Relaxed crystal structures

Na3LuSnO5 (C2/m), relaxed in r2SCAN:
{"group": "C2/m", "cell": {"a": 5.654, "b": 16.173, "c": 5.772, "beta": 108.91}, "sites": [["Na", "2a", 0, 0, 0], ["Lu", "4g", 0, 0.1961, 0], ["Sn", "4g", 0, 0.4024, 0], ["Na", "2d", 0, 0.5, 0.5], ["Na", "4h", 0, 0.0942, 0.5], ["Na", "4h", 0, 0.2999, 0.5], ["O", "4i", 0.209, 0.5, 0.2122], ["O", "8j", 0.2664, 0.1063, 0.2125], ["O", "8j", 0.2312, 0.3057, 0.2118]]}

Na3BiSnO5 (C2/m), relaxed in r2SCAN:
{"group": "C2/m", "cell": {"a": 5.734, "b": 17.198, "c": 5.791, "beta": 108.38}, "sites": [["Na", "2a", 0, 0, 0], ["Bi", "4g", 0, 0.1883, 0], ["Sn", "4g", 0, 0.407, 0], ["Na", "2d", 0, 0.5, 0.5], ["Na", "4h", 0, 0.0887, 0.5], ["Na", "4h", 0, 0.3084, 0.5], ["O", "4i", 0.1972, 0.5, 0.2081], ["O", "8j", 0.256, 0.1016, 0.2103], ["O", "8j", 0.2339, 0.3269, 0.2297]]}

Na2PbSnO4 (P2/c), relaxed in r2SCAN:
{"group": "P2/c", "cell": {"a": 5.867, "b": 7.139, "c": 5.71, "beta": 109.03}, "sites": [["Sn", "2e", 0, 0.1146, 0.25], ["Pb", "2e", 0, 0.6227, 0.25], ["Na", "2f", 0.5, 0.8803, 0.25], ["Na", "2f", 0.5, 0.3321, 0.25], ["O", "4g", 0.201, 0.903, 0.497], ["O", "4g", 0.2309, 0.3138, 0.4575]]}

Na3SnIrO5 (C2/m), relaxed in r2SCAN:
{"group": "C2/m", "cell": {"a": 5.561, "b": 15.808, "c": 5.596, "beta": 108.98}, "sites": [["Na", "2a", 0, 0, 0], ["Ir", "4g", 0, 0.2, 0], ["Sn", "4g", 0, 0.4005, 0], ["Na", "2d", 0, 0.5, 0.5], ["Na", "4h", 0, 0.0998, 0.5], ["Na", "4h", 0, 0.2935, 0.5], ["O", "4i", 0.2094, 0.5, 0.2221], ["O", "8j", 0.2558, 0.1097, 0.21], ["O", "8j", 0.24, 0.2989, 0.1963]]}

Na3LuSnO5 (C2/m), relaxed in r2SCAN:
{"group": "C2/m", "cell": {"a": 5.893, "b": 15.936, "c": 5.678, "beta": 112.17}, "sites": [["Na", "2a", 0, 0, 0], ["Na", "4g", 0, 0.1969, 0], ["Sn", "4g", 0, 0.3996, 0], ["Na", "2d", 0, 0.5, 0.5], ["Na", "4h", 0, 0.0904, 0.5], ["Lu", "4h", 0, 0.2971, 0.5], ["O", "4i", 0.2166, 0.5, 0.2133], ["O", "8j", 0.2992, 0.1083, 0.2235], ["O", "8j", 0.2325, 0.3049, 0.2678]]}
